Relaxed structures: Ru(0001) on HfN(110) (rock salt structure)

The metal film is strained to fit the substrate, and the learned potential PET-MAD placed it. DFT then relaxed the substrate's upper half and the film's two nearest planes, with the rest of the film rigid.

The substrate's slab alone (36 Hf and 36 N atoms), relaxed in r2SCAN+rVV10:
72
Lattice="0 4.515 0 -19.1557 0 0 0 0 27.6705" pbc="T T F"
Hf -15.965 0.004 5.5
Hf -12.772 0.004 5.5
Hf -9.579 0.004 5.5
Hf -6.387 0.004 5.5
Hf -3.194 0.004 5.5
Hf -0.002 0.004 5.5
N -15.965 2.262 5.567
N -12.772 2.262 5.567
N -9.579 2.262 5.567
N -6.387 2.262 5.567
N -3.194 2.262 5.567
N -0.002 2.262 5.567
N -17.561 0.005 7.036
N -14.368 0.005 7.036
N -11.175 0.005 7.036
N -7.983 0.005 7.036
N -4.79 0.005 7.036
N -1.597 0.005 7.036
Hf -17.561 2.262 6.962
Hf -14.369 2.262 6.962
Hf -11.176 2.262 6.962
Hf -7.983 2.262 6.962
Hf -4.791 2.262 6.962
Hf -1.598 2.262 6.962
Hf -15.963 0 8.647
Hf -12.771 0 8.647
Hf -9.578 0 8.647
Hf -6.385 0 8.647
Hf -3.193 0 8.647
Hf 0 0 8.647
N -15.963 2.257 8.647
N -12.771 2.257 8.647
N -9.578 2.257 8.647
N -6.385 2.257 8.647
N -3.193 2.257 8.647
N 0 2.257 8.647
N -17.559 0.001 10.251
N -14.367 0.001 10.251
N -11.174 0.001 10.251
N -7.981 0.001 10.251
N -4.789 0.001 10.251
N -1.596 0.001 10.251
Hf -17.559 2.258 10.283
Hf -14.366 2.258 10.283
Hf -11.174 2.258 10.283
Hf -7.981 2.258 10.283
Hf -4.788 2.258 10.283
Hf -1.596 2.258 10.283
N -15.963 2.256 11.881
N -12.77 2.256 11.881
N -9.577 2.256 11.881
N -6.385 2.256 11.881
N -3.192 2.256 11.881
N 0.001 2.256 11.881
Hf -15.962 4.513 11.948
Hf -12.77 4.513 11.948
Hf -9.577 4.513 11.948
Hf -6.385 4.513 11.948
Hf -3.192 4.513 11.948
Hf 0.001 4.513 11.948
N -17.559 0 13.346
N -14.366 0 13.346
N -11.174 0 13.346
N -7.981 0 13.346
N -4.788 0 13.346
N -1.596 0 13.346
Hf -17.559 2.255 13.413
Hf -14.366 2.255 13.413
Hf -11.174 2.255 13.413
Hf -7.981 2.255 13.413
Hf -4.788 2.255 13.413
Hf -1.596 2.255 13.413

The strained film alone (56 Ru atoms), relaxed in r2SCAN+rVV10:
56
Lattice="0 4.515 0 -19.1557 0 0 0 0 27.6705" pbc="T T F"
Ru -18.105 0.934 15.538
Ru -15.368 0.934 15.538
Ru -12.632 0.934 15.538
Ru -9.895 0.934 15.538
Ru -7.159 0.934 15.538
Ru -4.422 0.934 15.538
Ru -1.685 0.934 15.538
Ru -16.736 3.191 15.538
Ru -14 3.191 15.538
Ru -11.263 3.191 15.538
Ru -8.527 3.191 15.538
Ru -5.79 3.191 15.538
Ru -3.054 3.191 15.538
Ru -0.317 3.191 15.538
Ru -16.736 1.661 17.605
Ru -14 1.661 17.605
Ru -11.263 1.661 17.605
Ru -8.527 1.661 17.605
Ru -5.79 1.661 17.605
Ru -3.054 1.661 17.605
Ru -0.317 1.661 17.605
Ru -18.105 3.919 17.605
Ru -15.368 3.919 17.605
Ru -12.631 3.919 17.605
Ru -9.895 3.919 17.605
Ru -7.158 3.919 17.605
Ru -4.422 3.919 17.605
Ru -1.685 3.919 17.605
Ru -18.104 0.938 19.742
Ru -15.368 0.938 19.742
Ru -12.631 0.938 19.742
Ru -9.895 0.938 19.742
Ru -7.158 0.938 19.742
Ru -4.421 0.938 19.742
Ru -1.685 0.938 19.742
Ru -16.736 3.195 19.742
Ru -13.999 3.195 19.742
Ru -11.263 3.195 19.742
Ru -8.526 3.195 19.742
Ru -5.79 3.195 19.742
Ru -3.053 3.195 19.742
Ru -0.317 3.195 19.742
Ru -16.736 1.69 21.87
Ru -13.999 1.69 21.87
Ru -11.263 1.69 21.87
Ru -8.526 1.69 21.87
Ru -5.79 1.69 21.87
Ru -3.053 1.69 21.87
Ru -0.317 1.69 21.87
Ru -18.104 3.947 21.87
Ru -15.368 3.947 21.87
Ru -12.631 3.947 21.87
Ru -9.895 3.947 21.87
Ru -7.158 3.947 21.87
Ru -4.421 3.947 21.87
Ru -1.685 3.947 21.87
